Relaxed structures: Cu3Sn with Zn on 12 of 30 Cu sites and Sb on 1 of 10 Sn sites

The cell and atoms relaxed within their starting symmetry. The learned potential PET-MAD chose the sites of any additives.

The crystal (Cu18SbSn9Zn12), relaxed in r2SCAN:
{"group": "Pm", "cell": {"a": 5.238, "b": 4.235, "c": 28.972, "beta": 95.09}, "sites": [["Cu", "1a", 0.0237, 0, 0.0533], ["Cu", "1a", 0.0685, 0, 0.5849], ["Cu", "1a", 0.1013, 0, 0.7701], ["Cu", "1a", 0.2269, 0, 0.9691], ["Cu", "1a", 0.3228, 0, 0.1502], ["Cu", "1a", 0.3549, 0, 0.6615], ["Cu", "1a", 0.4233, 0, 0.3589], ["Cu", "1a", 0.5572, 0, 0.58], ["Cu", "1a", 0.6138, 0, 0.7484], ["Cu", "1a", 0.8091, 0, 0.1461], ["Cu", "1b", 0.0843, 0.5, 0.6384], ["Cu", "1b", 0.2104, 0.5, 0.8383], ["Cu", "1b", 0.3317, 0.5, 0.2313], ["Cu", "1b", 0.6848, 0.5, 0.3456], ["Cu", "1b", 0.7001, 0.5, 0.858], ["Cu", "1b", 0.7569, 0.5, 0.0275], ["Cu", "1b", 0.8454, 0.5, 0.2416], ["Cu", "1b", 0.9582, 0.5, 0.9454], ["Sb", "1a", 0.7522, 0, 0.4858], ["Sn", "1a", 0.5259, 0, 0.0655], ["Sn", "1a", 0.5971, 0, 0.2689], ["Sn", "1a", 0.8622, 0, 0.6742], ["Sn", "1a", 0.9855, 0, 0.8761], ["Sn", "1b", 0.0538, 0.5, 0.1203], ["Sn", "1b", 0.1675, 0.5, 0.3178], ["Sn", "1b", 0.286, 0.5, 0.5389], ["Sn", "1b", 0.3242, 0.5, 0.7316], ["Sn", "1b", 0.4524, 0.5, 0.9316], ["Zn", "1a", 0.0743, 0, 0.2223], ["Zn", "1a", 0.2437, 0, 0.4419], ["Zn", "1a", 0.4786, 0, 0.8297], ["Zn", "1a", 0.7487, 0, 0.9752], ["Zn", "1a", 0.9233, 0, 0.3652], ["Zn", "1b", 0.2368, 0.5, 0.0228], ["Zn", "1b", 0.4655, 0.5, 0.4181], ["Zn", "1b", 0.5605, 0.5, 0.6342], ["Zn", "1b", 0.5854, 0.5, 0.1638], ["Zn", "1b", 0.8051, 0.5, 0.5616], ["Zn", "1b", 0.8352, 0.5, 0.7772], ["Zn", "1b", 0.9629, 0.5, 0.4286]]}
